Relaxed point defects in SnCa4Se4S (C2/m)

Each is one defect in a periodic cell, named by the atoms that it adds and removes. Nearby atoms may have rearranged, and its site needn't be the most stable one. Unless it was free, the lattice is the bulk crystal's, which may come from another functional.

One interstitial H atom (Ca20HS5Se20Sn5, charge +1), loosely relaxed in r2SCAN:
51
Lattice="-5.0748 0 8.9409 -6.9536 10.437 -0.0005 -6.9536 -10.437 -0.0005" pbc="T T T"
Sn -7.08 -2.183 0.038
Sn -0.051 -0.002 0.012
Sn -7.077 2.178 0.038
Se -8.901 -4.109 0.872
Se -2.001 -2.092 0.902
Se -8.961 -0.002 0.912
Se -2 2.09 0.902
Se -8.9 4.105 0.871
Ca -3.838 -4.182 1.849
Ca -10.809 -2.07 1.849
Ca -10.809 2.068 1.849
Ca -3.837 4.18 1.849
Ca -3.825 0 1.899
Se -5.731 -6.273 2.704
Se -5.742 -2.097 2.723
Se -12.711 -0.001 2.727
Se -5.741 2.097 2.723
Se -5.731 6.271 2.704
Ca -7.703 -8.347 3.577
Ca -7.686 -4.186 3.568
Ca -7.701 0.001 3.579
Ca -7.686 4.183 3.567
Ca -7.704 8.345 3.578
S -9.508 -6.262 4.445
S -9.507 6.259 4.445
S -9.498 -2.098 4.46
S -2.574 0 4.472
S -9.499 2.097 4.461
Ca -11.328 -8.341 5.34
Ca -11.31 -4.156 5.328
Ca -11.322 -0.001 5.3
Ca -11.311 4.154 5.327
Ca -11.326 8.338 5.34
Se -13.25 -6.212 6.166
Se -13.275 -2.078 6.2
Se -6.378 -0.005 6.22
Se -13.277 2.076 6.201
Se -13.246 6.208 6.164
Ca -8.226 -6.288 7.046
Ca -8.168 -2.277 7.044
Ca -8.169 2.263 7.045
Ca -8.225 6.29 7.046
Ca -15.181 -0.003 7.072
H -8.48 0.02 7.331
Se -9.911 -0.009 7.936
Se -10.091 -4.21 8.031
Se -17.044 -2.086 8.012
Se -17.043 2.084 8.012
Se -10.089 4.207 8.03
Sn -11.99 -6.308 8.924
Sn -11.991 6.308 8.923

One interstitial H atom (Ca40HS10Se40Sn10, charge -1), relaxed in r2SCAN:
101
Lattice="1.8788 10.437 8.9414 -1.8788 10.437 -8.9414 -13.9073 0 -0.001" pbc="T T T"
Sn -15.763 10.406 -8.913
Se -10.814 10.395 -8.001
Ca -5.728 10.437 -7.101
Ca -12.66 12.497 -7.074
Ca -12.607 8.17 -6.954
Se -7.645 8.35 -6.206
Se -14.545 10.4 -6.206
Se -7.594 12.535 -6.207
Ca -2.657 8.359 -5.358
Ca -2.598 12.514 -5.366
Ca -9.555 10.469 -5.336
S -4.469 6.262 -4.462
S -4.434 10.436 -4.481
S -11.371 12.565 -4.459
S -4.417 14.613 -4.491
S -11.32 8.528 -4.352
Ca -13.093 6.261 -3.768
Ca -6.271 8.346 -3.595
Ca -13.181 10.472 -3.571
Ca -6.22 12.529 -3.596
Ca -13.19 14.627 -3.582
Se -1.221 4.188 -2.765
Se -8.231 6.262 -2.753
Se -1.22 8.337 -2.767
Se -8.187 14.609 -2.763
Se -1.264 16.698 -2.783
Se -8.176 10.467 -2.715
Se -1.237 12.533 -2.741
Ca -3.125 6.263 -1.879
Ca -3.113 10.423 -1.867
Ca -3.13 14.608 -1.87
Ca -10.09 16.7 -1.903
Ca -10.08 4.147 -1.833
Ca -10.08 8.38 -1.832
Ca -10.085 12.554 -1.828
Se -11.952 6.263 -0.96
Se -11.948 2.057 -0.882
Se -4.999 4.176 -0.931
Se -4.999 8.35 -0.932
Se -11.949 10.472 -0.884
Se -4.961 12.491 -0.94
Se -11.938 14.639 -0.884
Se -4.983 16.701 -0.939
Se -11.94 18.761 -0.885
Sn -6.958 2.048 -0.007
Sn -13.904 4.18 -0.036
Sn -6.967 6.262 -0.034
Sn -13.904 8.346 -0.043
Sn -6.957 10.471 -0.007
Sn -13.884 12.558 0.032
Sn -6.95 14.613 -0.021
Sn -0.042 16.698 0.013
Sn -6.952 18.787 -0.022
Se -8.792 16.7 0.712
Se -1.965 2.084 0.91
Se -8.927 4.162 0.917
Se -1.973 6.262 0.889
Se -8.927 8.362 0.919
Se -1.966 10.439 0.909
Se -8.934 12.566 0.939
Se -2.015 14.609 0.911
Se -2.012 18.788 0.909
Ca -3.827 4.173 1.834
Ca -10.791 6.263 1.826
Ca -3.828 8.352 1.836
Ca -3.85 12.526 1.843
Ca -10.78 10.468 1.866
Ca -3.876 16.701 1.859
Ca -10.727 14.794 1.985
Se -12.67 4.168 2.72
Se -5.719 6.264 2.715
Se -12.67 8.36 2.717
Se -5.715 10.43 2.736
Se -12.664 12.567 2.737
Se -5.766 14.617 2.736
Se -12.905 16.7 2.675
H -10.142 16.701 3.155
Ca -7.681 4.18 3.572
Ca -0.723 6.261 3.558
Ca -7.682 8.344 3.575
Ca -0.719 10.445 3.572
Ca -7.677 12.494 3.604
Ca -0.778 14.599 3.584
Ca -7.886 16.698 3.564
S -9.501 6.263 4.447
S -2.538 8.35 4.451
S -9.493 10.4 4.483
S -2.555 12.525 4.462
S -9.443 14.436 4.588
Ca -4.352 6.266 5.335
Ca -4.341 10.436 5.347
Ca -4.392 14.617 5.348
Ca -11.313 8.338 5.355
Ca -11.302 12.493 5.372
Se -6.309 8.352 6.179
Se 0.641 10.428 6.197
Se -6.298 12.493 6.226
Ca -1.25 8.354 7.071
Ca -8.208 10.409 7.115
Ca -1.232 12.539 7.075
Se -3.08 10.473 8.001
